Relaxed structures from a DFT study of In on Si's site at the coherent twin boundary on (111) in SiC (F-43m)

They can include metastable forms and reference structures, such as a clean host or a free molecule. Learned potentials proposed many of the starting structures, and made any amorphous part.

A guest at one site (C168InSi167, charge -1), relaxed in r2SCAN:
336
Lattice="9.2414 -5.3355 0 0 10.671 0 0 0 35.2273" pbc="T T T"
C 4.622 -2.668 1.874
C 7.702 -2.668 1.874
C 0.001 0 1.875
C 3.081 0 1.874
C 6.162 0 1.874
C 1.541 2.667 1.874
C 4.621 2.667 1.874
C 7.702 2.668 1.874
C 0.001 5.335 1.874
C 3.081 5.335 1.874
C 6.162 5.335 1.874
C 1.541 8.003 1.874
Si 6.162 -3.557 2.505
Si 1.541 -0.89 2.505
Si 4.622 -0.89 2.504
Si 7.702 -0.889 2.504
Si 0.001 1.778 2.505
Si 3.081 1.778 2.505
Si 6.161 1.778 2.504
Si 1.541 4.446 2.504
Si 4.621 4.446 2.504
Si 7.702 4.446 2.505
Si 0.001 7.114 2.505
Si 3.081 7.114 2.504
C 6.162 -3.557 4.387
C 1.541 -0.89 4.387
C 4.622 -0.89 4.386
C 7.702 -0.889 4.386
C 0.001 1.778 4.387
C 3.081 1.778 4.387
C 6.161 1.778 4.386
C 1.541 4.446 4.386
C 4.621 4.446 4.386
C 7.702 4.446 4.387
C 0.001 7.114 4.387
C 3.082 7.114 4.386
Si 7.702 -4.447 5.019
Si 3.082 -1.779 5.018
Si 6.162 -1.778 5.017
Si 1.541 0.889 5.019
Si 4.621 0.888 5.017
Si 7.701 0.889 5.017
Si 0.001 3.557 5.018
Si 3.08 3.557 5.017
Si 6.161 3.557 5.018
Si 1.542 6.225 5.017
Si 4.621 6.224 5.017
Si 0.001 8.893 5.019
C 7.702 -4.447 6.898
C 3.082 -1.779 6.898
C 6.163 -1.778 6.896
C 1.54 0.889 6.898
C 4.621 0.887 6.896
C 7.7 0.89 6.896
C 0.001 3.558 6.898
C 3.08 3.557 6.896
C 6.16 3.556 6.898
C 1.542 6.226 6.896
C 4.621 6.223 6.896
C 0.001 8.893 6.898
Si 4.625 -2.67 7.533
Si 7.702 -2.668 7.536
Si 0.001 0 7.539
Si 3.081 0 7.536
Si 6.162 0 7.537
Si 1.541 2.667 7.536
Si 4.617 2.665 7.533
Si 7.702 2.668 7.536
Si 0.001 5.34 7.533
Si 3.081 5.335 7.537
Si 6.162 5.335 7.536
Si 1.541 8.003 7.536
C 4.63 -2.673 9.413
C 7.704 -2.667 9.42
C 0 0 9.423
C 3.08 -0.002 9.42
C 6.161 0 9.424
C 1.539 2.668 9.42
C 4.612 2.662 9.413
C 7.7 2.669 9.42
C 0.001 5.346 9.413
C 3.081 5.335 9.424
C 6.162 5.333 9.42
C 1.542 8.005 9.42
Si 3.092 -1.785 10.043
Si 0 3.57 10.043
Si 6.15 3.55 10.043
Si 7.703 -4.447 10.06
Si 6.166 -1.781 10.056
Si 1.54 0.889 10.06
Si 4.617 0.887 10.056
Si 7.701 0.894 10.056
Si 3.077 3.555 10.056
Si 1.541 6.229 10.056
Si 4.625 6.222 10.056
Si 0 8.894 10.06
C 7.704 -4.448 11.939
C 3.105 -1.792 11.905
C 6.169 -1.78 11.937
C 1.538 0.888 11.939
C 4.616 0.883 11.937
C 7.699 0.897 11.937
C 6.137 3.543 11.905
C 0 3.585 11.905
C 3.073 3.555 11.937
C 1.543 6.233 11.937
C 4.627 6.219 11.937
C 0 8.895 11.939
Si 6.168 -3.561 12.575
Si 1.573 -0.908 12.557
Si 4.628 -0.897 12.57
Si 7.705 -0.879 12.57
Si 0 1.816 12.557
Si 3.074 1.775 12.575
Si 6.151 1.776 12.57
Si 4.614 4.439 12.57
Si 7.669 4.428 12.557
Si 1.538 4.456 12.57
Si 0 7.122 12.575
Si 3.091 7.112 12.57
C 1.732 -1 14.379
C 0 1.999 14.379
C 7.511 4.336 14.379
C 6.17 -3.562 14.459
C 4.657 -0.9 14.458
C 7.693 -0.853 14.458
C 3.072 1.773 14.459
C 6.134 1.753 14.458
C 4.585 4.435 14.458
C 1.549 4.482 14.458
C 0 7.124 14.459
C 3.108 7.088 14.458
Si 4.633 -2.675 15.084
Si 7.704 -2.631 15.074
In 0 0 15.093
Si 3.112 -0.021 15.074
Si 6.161 0 15.085
Si 1.538 2.705 15.074
Si 4.609 2.661 15.084
Si 7.668 2.651 15.074
Si 0 5.349 15.084
Si 3.081 5.335 15.085
Si 6.13 5.315 15.074
Si 1.574 7.986 15.074
C 4.622 -2.669 16.979
C 7.702 -2.669 16.979
C 3.079 0 16.979
C 6.161 0 16.982
C 1.54 2.666 16.979
C 4.62 2.667 16.979
C 7.702 2.669 16.979
C 0 5.337 16.979
C 3.081 5.335 16.982
C 6.163 5.335 16.979
C 1.54 8.004 16.979
C 0 0 17.223
Si 7.699 -4.445 17.646
Si 3.079 -1.777 17.601
Si 6.164 -1.78 17.603
Si 1.543 0.89 17.646
Si 4.618 0.888 17.603
Si 7.702 0.892 17.603
Si 0 3.555 17.601
Si 3.079 3.555 17.603
Si 6.163 3.558 17.601
Si 1.54 6.227 17.603
Si 4.624 6.224 17.603
Si 0 8.89 17.646
C 7.681 -4.435 19.538
C 3.08 -1.778 19.499
C 6.158 -1.778 19.501
C 1.561 0.901 19.538
C 4.623 0.891 19.501
C 7.703 0.886 19.501
C 0 3.555 19.499
C 3.084 3.557 19.501
C 6.163 3.558 19.499
C 1.54 6.222 19.501
C 4.619 6.227 19.501
C 0 8.869 19.538
Si 6.152 -3.552 20.139
Si 1.541 -0.889 20.132
Si 4.619 -0.887 20.12
Si 7.701 -0.892 20.12
Si 0 1.778 20.132
Si 3.09 1.784 20.139
Si 6.164 1.779 20.12
Si 1.542 4.444 20.12
Si 4.623 4.448 20.12
Si 7.702 4.446 20.132
Si 0 7.104 20.139
Si 3.078 7.114 20.12
C 6.154 -3.553 22.03
C 1.542 -0.89 22.026
C 4.62 -0.888 22.017
C 7.701 -0.891 22.017
C 0 1.78 22.026
C 3.089 1.783 22.03
C 6.163 1.779 22.017
C 1.541 4.444 22.017
C 4.622 4.447 22.017
C 7.7 4.445 22.026
C 0 7.105 22.03
C 3.079 7.114 22.017
Si 4.617 -2.665 22.643
Si 7.7 -2.668 22.642
Si 0.001 0 22.642
Si 3.082 0.001 22.642
Si 6.161 0 22.637
Si 1.543 2.668 22.642
Si 4.626 2.67 22.643
Si 7.703 2.666 22.642
Si 0.001 5.33 22.643
Si 3.081 5.335 22.637
Si 6.16 5.337 22.642
Si 1.54 8.001 22.642
C 4.618 -2.666 24.535
C 7.701 -2.668 24.534
C 0.001 0 24.534
C 3.082 0 24.534
C 6.162 0 24.531
C 1.542 2.668 24.534
C 4.624 2.669 24.535
C 7.702 2.667 24.534
C 0.001 5.332 24.535
C 3.081 5.335 24.531
C 6.161 5.336 24.534
C 1.541 8.002 24.534
Si 7.701 -4.446 25.16
Si 3.08 -1.778 25.161
Si 6.16 -1.778 25.159
Si 1.541 0.889 25.16
Si 4.622 0.89 25.159
Si 7.702 0.888 25.159
Si 0.001 3.555 25.161
Si 3.082 3.557 25.159
Si 6.163 3.557 25.161
Si 1.541 6.223 25.159
Si 4.62 6.225 25.159
Si 0.001 8.892 25.16
C 7.702 -4.446 27.056
C 3.081 -1.778 27.056
C 6.161 -1.779 27.055
C 1.541 0.889 27.056
C 4.622 0.889 27.055
C 7.702 0.888 27.055
C 0.001 3.556 27.056
C 3.082 3.557 27.055
C 6.162 3.557 27.056
C 1.541 6.224 27.055
C 4.621 6.225 27.055
C 0.001 8.892 27.056
Si 4.621 -2.668 27.677
Si 7.702 -2.668 27.677
Si 0.001 0 27.677
Si 3.081 0 27.677
Si 6.162 0 27.677
Si 1.541 2.667 27.677
Si 4.622 2.668 27.677
Si 7.702 2.667 27.677
Si 0.001 5.335 27.677
Si 3.081 5.335 27.677
Si 6.162 5.335 27.677
Si 1.541 8.003 27.677
C 4.621 -2.668 29.565
C 7.702 -2.668 29.565
C 0.001 0 29.565
C 3.081 0 29.565
C 6.162 0 29.565
C 1.541 2.667 29.565
C 4.621 2.667 29.565
C 7.702 2.667 29.565
C 0.001 5.335 29.565
C 3.081 5.335 29.565
C 6.162 5.335 29.565
C 1.541 8.003 29.565
Si 6.162 -3.557 30.191
Si 1.541 -0.89 30.19
Si 4.621 -0.89 30.191
Si 7.702 -0.89 30.191
Si 0.001 1.778 30.19
Si 3.081 1.778 30.191
Si 6.162 1.778 30.191
Si 1.541 4.446 30.191
Si 4.621 4.446 30.191
Si 7.702 4.446 30.19
Si 0.001 7.114 30.191
Si 3.081 7.114 30.191
C 6.162 -3.557 32.078
C 1.541 -0.89 32.077
C 4.622 -0.89 32.077
C 7.702 -0.89 32.077
C 0.001 1.778 32.077
C 3.081 1.778 32.078
C 6.162 1.778 32.077
C 1.541 4.446 32.077
C 4.621 4.446 32.077
C 7.702 4.446 32.077
C 0.001 7.114 32.078
C 3.081 7.114 32.077
Si 7.702 -4.447 32.704
Si 3.081 -1.779 32.704
Si 6.162 -1.779 32.704
Si 1.541 0.889 32.704
Si 4.622 0.889 32.704
Si 7.702 0.889 32.704
Si 0.001 3.557 32.704
Si 3.081 3.557 32.704
Si 6.162 3.557 32.704
Si 1.541 6.224 32.704
Si 4.622 6.224 32.704
Si 0.001 8.892 32.704
C 7.702 -4.447 34.59
C 3.081 -1.779 34.589
C 6.162 -1.779 34.589
C 1.541 0.889 34.59
C 4.621 0.889 34.589
C 7.702 0.889 34.589
C 0.001 3.557 34.589
C 3.081 3.557 34.589
C 6.162 3.557 34.589
C 1.541 6.225 34.589
C 4.622 6.224 34.589
C 0.001 8.892 34.59
Si 4.622 -2.668 35.218
Si 7.702 -2.668 35.218
Si 0.001 0 35.218
Si 3.081 0 35.218
Si 6.162 0 35.218
Si 1.541 2.667 35.218
Si 4.621 2.667 35.218
Si 7.702 2.668 35.218
Si 0.001 5.335 35.218
Si 3.081 5.335 35.218
Si 6.162 5.335 35.218
Si 1.541 8.003 35.218

A guest at one site (C168InSi167, charge -1), relaxed in r2SCAN:
336
Lattice="9.2414 -5.3355 0 0 10.671 0 0 0 35.2273" pbc="T T T"
C 4.619 -2.667 1.881
C 7.702 -2.669 1.88
C 3.079 0.001 1.88
C 6.161 0 1.883
C 1.54 2.667 1.88
C 4.622 2.669 1.881
C 7.702 2.669 1.88
C 0 5.335 1.881
C 3.08 5.336 1.883
C 6.162 5.336 1.88
C 1.539 8.005 1.88
C 0 0 2.123
Si 6.163 -3.558 2.502
Si 1.542 -0.89 2.547
Si 4.618 -0.888 2.504
Si 7.702 -0.892 2.504
Si 0 1.782 2.547
Si 3.078 1.778 2.502
Si 6.163 1.781 2.504
Si 1.54 4.444 2.504
Si 4.623 4.448 2.504
Si 7.699 4.445 2.547
Si 0 7.117 2.502
Si 3.078 7.116 2.504
C 6.162 -3.557 4.401
C 1.56 -0.9 4.439
C 4.622 -0.891 4.403
C 7.702 -0.886 4.403
C 0 1.802 4.439
C 3.079 1.778 4.401
C 6.158 1.778 4.403
C 1.539 4.449 4.403
C 4.619 4.444 4.403
C 7.681 4.435 4.439
C 0 7.116 4.401
C 3.083 7.114 4.403
Si 7.701 -4.446 5.033
Si 3.089 -1.783 5.04
Si 6.163 -1.778 5.022
Si 1.54 0.89 5.033
Si 4.619 0.888 5.022
Si 7.7 0.892 5.022
Si 0 3.568 5.04
Si 3.078 3.557 5.022
Si 6.152 3.552 5.04
Si 1.541 6.228 5.022
Si 4.622 6.223 5.022
Si 0 8.893 5.033
C 7.699 -4.445 6.926
C 3.088 -1.782 6.93
C 6.162 -1.778 6.918
C 1.541 0.891 6.926
C 4.619 0.889 6.918
C 7.7 0.891 6.918
C 0 3.566 6.93
C 3.079 3.557 6.918
C 6.153 3.553 6.93
C 1.54 6.227 6.918
C 4.622 6.224 6.918
C 0 8.891 6.926
Si 4.625 -2.67 7.549
Si 7.702 -2.665 7.548
Si 0 0.001 7.548
Si 3.081 -0.001 7.548
Si 6.161 0.001 7.543
Si 1.539 2.67 7.548
Si 4.616 2.666 7.549
Si 7.699 2.668 7.548
Si 0 5.341 7.549
Si 3.08 5.336 7.543
Si 6.16 5.334 7.548
Si 1.542 8.004 7.548
C 4.623 -2.669 9.445
C 7.701 -2.666 9.445
C 0 0.001 9.445
C 3.081 0 9.445
C 6.161 0.001 9.442
C 1.54 2.669 9.445
C 4.618 2.667 9.445
C 7.7 2.668 9.445
C 0 5.339 9.445
C 3.08 5.336 9.442
C 6.16 5.335 9.445
C 1.541 8.004 9.445
Si 7.701 -4.446 10.063
Si 3.082 -1.779 10.063
Si 6.161 -1.778 10.064
Si 1.54 0.89 10.063
Si 4.62 0.889 10.064
Si 7.7 0.89 10.064
Si 0 3.559 10.063
Si 3.079 3.558 10.064
Si 6.159 3.557 10.063
Si 1.541 6.226 10.064
Si 4.621 6.224 10.064
Si 0 8.893 10.063
C 7.701 -4.446 11.954
C 3.081 -1.778 11.954
C 6.161 -1.778 11.954
C 1.54 0.89 11.954
C 4.621 0.889 11.954
C 7.7 0.89 11.954
C 0 3.558 11.954
C 3.08 3.558 11.954
C 6.16 3.557 11.954
C 1.54 6.225 11.954
C 4.62 6.225 11.954
C 0 8.893 11.954
Si 6.161 -3.557 12.578
Si 1.54 -0.889 12.577
Si 4.62 -0.889 12.578
Si 7.701 -0.889 12.578
Si 0 1.779 12.577
Si 3.08 1.779 12.578
Si 6.16 1.779 12.578
Si 1.54 4.447 12.578
Si 4.62 4.447 12.578
Si 7.701 4.447 12.577
Si 0 7.114 12.578
Si 3.08 7.114 12.578
C 6.161 -3.557 14.466
C 1.54 -0.889 14.466
C 4.62 -0.889 14.467
C 7.701 -0.889 14.467
C 0 1.779 14.466
C 3.08 1.779 14.466
C 6.161 1.779 14.467
C 1.54 4.447 14.467
C 4.62 4.447 14.467
C 7.701 4.447 14.466
C 0 7.114 14.466
C 3.08 7.115 14.467
Si 4.62 -2.667 15.092
Si 7.701 -2.667 15.092
Si 0 0 15.091
Si 3.08 0 15.092
Si 6.161 0 15.092
Si 1.54 2.668 15.092
Si 4.62 2.668 15.092
Si 7.701 2.668 15.092
Si 0 5.336 15.092
Si 3.08 5.336 15.092
Si 6.161 5.336 15.092
Si 1.54 8.004 15.092
C 4.62 -2.667 16.979
C 7.701 -2.667 16.979
C 0 0 16.978
C 3.08 0 16.979
C 6.161 0 16.979
C 1.54 2.668 16.979
C 4.62 2.668 16.979
C 7.701 2.668 16.979
C 0 5.336 16.979
C 3.08 5.336 16.979
C 6.161 5.336 16.979
C 1.54 8.004 16.979
Si 7.701 -4.446 17.605
Si 3.08 -1.778 17.606
Si 6.161 -1.778 17.606
Si 1.54 0.89 17.605
Si 4.62 0.89 17.606
Si 7.701 0.89 17.606
Si 0 3.557 17.606
Si 3.08 3.557 17.606
Si 6.161 3.557 17.606
Si 1.54 6.225 17.606
Si 4.62 6.225 17.606
Si 0 8.893 17.605
C 7.701 -4.446 19.491
C 3.08 -1.778 19.491
C 6.161 -1.778 19.491
C 1.54 0.89 19.491
C 4.62 0.89 19.491
C 7.701 0.89 19.491
C 0 3.557 19.491
C 3.08 3.557 19.491
C 6.161 3.557 19.491
C 1.54 6.225 19.491
C 4.62 6.225 19.491
C 0 8.893 19.491
Si 6.161 -3.557 20.119
Si 1.54 -0.889 20.119
Si 4.62 -0.889 20.119
Si 7.701 -0.889 20.119
Si 0 1.779 20.119
Si 3.08 1.779 20.119
Si 6.161 1.779 20.119
Si 1.54 4.447 20.119
Si 4.62 4.447 20.119
Si 7.701 4.447 20.119
Si 0 7.114 20.119
Si 3.08 7.114 20.119
C 6.161 -3.557 22.002
C 1.54 -0.889 22.003
C 4.62 -0.889 22.003
C 7.701 -0.889 22.003
C 0 1.779 22.003
C 3.08 1.779 22.002
C 6.161 1.779 22.003
C 1.54 4.447 22.003
C 4.62 4.447 22.003
C 7.701 4.447 22.003
C 0 7.114 22.002
C 3.08 7.114 22.003
Si 4.62 -2.667 22.633
Si 7.701 -2.668 22.633
Si 0 0 22.633
Si 3.08 0.001 22.633
Si 6.161 0 22.633
Si 1.54 2.668 22.633
Si 4.62 2.668 22.633
Si 7.701 2.668 22.633
Si 0 5.336 22.633
Si 3.08 5.336 22.633
Si 6.161 5.336 22.633
Si 1.54 8.003 22.633
C 4.62 -2.667 24.514
C 7.701 -2.668 24.513
C 0 0 24.514
C 3.08 0.001 24.513
C 6.161 0 24.514
C 1.541 2.668 24.513
C 4.621 2.668 24.514
C 7.701 2.668 24.513
C 0 5.336 24.514
C 3.08 5.336 24.514
C 6.161 5.336 24.513
C 1.54 8.003 24.513
Si 3.079 -1.778 25.149
Si 0 3.556 25.149
Si 6.162 3.558 25.149
Si 7.701 -4.446 25.151
Si 6.161 -1.778 25.151
Si 1.54 0.889 25.151
Si 4.621 0.889 25.151
Si 7.701 0.889 25.151
Si 3.08 3.558 25.151
Si 1.54 6.225 25.151
Si 4.62 6.225 25.151
Si 0 8.893 25.151
C 7.701 -4.446 27.037
C 3.078 -1.777 27.033
C 6.16 -1.778 27.037
C 1.54 0.889 27.037
C 4.621 0.89 27.037
C 7.701 0.889 27.037
C 0 3.555 27.033
C 3.081 3.558 27.037
C 6.163 3.559 27.033
C 1.54 6.224 27.037
C 4.62 6.225 27.037
C 0 8.893 27.037
Si 4.617 -2.665 27.666
Si 7.701 -2.668 27.669
Si 0 0 27.671
Si 3.08 0 27.669
Si 6.161 0 27.671
Si 1.54 2.668 27.669
Si 4.625 2.67 27.666
Si 7.701 2.669 27.669
Si 0 5.331 27.666
Si 3.08 5.336 27.671
Si 6.161 5.336 27.669
Si 1.54 8.004 27.669
C 4.612 -2.662 29.54
C 7.7 -2.669 29.546
C 0 0 29.55
C 3.08 0.002 29.546
C 1.541 2.666 29.546
C 4.63 2.673 29.54
C 7.703 2.668 29.546
C 0 5.326 29.54
C 6.162 5.338 29.546
C 1.538 8.003 29.546
C 6.161 0 29.551
C 3.08 5.336 29.551
Si 6.15 -3.55 30.171
Si 1.539 -0.888 30.188
Si 4.617 -0.886 30.185
Si 7.701 -0.893 30.185
Si 0 1.778 30.188
Si 3.092 1.785 30.171
Si 6.165 1.781 30.185
Si 1.541 4.442 30.185
Si 4.624 4.449 30.185
Si 7.702 4.447 30.188
Si 0 7.101 30.171
Si 3.076 7.116 30.185
C 6.137 -3.543 32.034
C 3.104 1.793 32.034
C 0 7.087 32.034
C 1.538 -0.888 32.068
C 4.615 -0.883 32.066
C 7.699 -0.897 32.066
C 0 1.776 32.068
C 6.169 1.781 32.066
C 1.542 4.439 32.066
C 7.703 4.448 32.067
C 4.626 4.453 32.066
C 3.072 7.116 32.066
Si 7.669 -4.427 32.685
Si 3.074 -1.774 32.703
Si 6.151 -1.776 32.699
Si 1.572 0.908 32.685
Si 4.628 0.897 32.699
Si 7.704 0.88 32.699
Si 0 3.549 32.703
Si 3.091 3.56 32.699
Si 6.168 3.561 32.703
Si 1.537 6.215 32.699
Si 4.614 6.233 32.699
Si 0 8.856 32.685
C 7.51 -4.335 34.507
C 1.731 1 34.507
C 0 8.672 34.507
C 3.071 -1.773 34.588
C 6.134 -1.753 34.587
C 4.656 0.901 34.587
C 7.693 0.853 34.587
C 0 3.547 34.588
C 3.108 3.583 34.587
C 6.17 3.563 34.588
C 1.549 6.189 34.587
C 4.585 6.236 34.587
Si 4.609 -2.661 35.212
Si 7.668 -2.651 35.202
In 0 0 35.22
Si 3.112 0.021 35.202
Si 6.161 0 35.213
Si 7.703 2.631 35.202
Si 1.574 2.685 35.202
Si 4.632 2.675 35.212
Si 0 5.322 35.212
Si 3.08 5.336 35.213
Si 6.13 5.356 35.202
Si 1.538 7.966 35.202
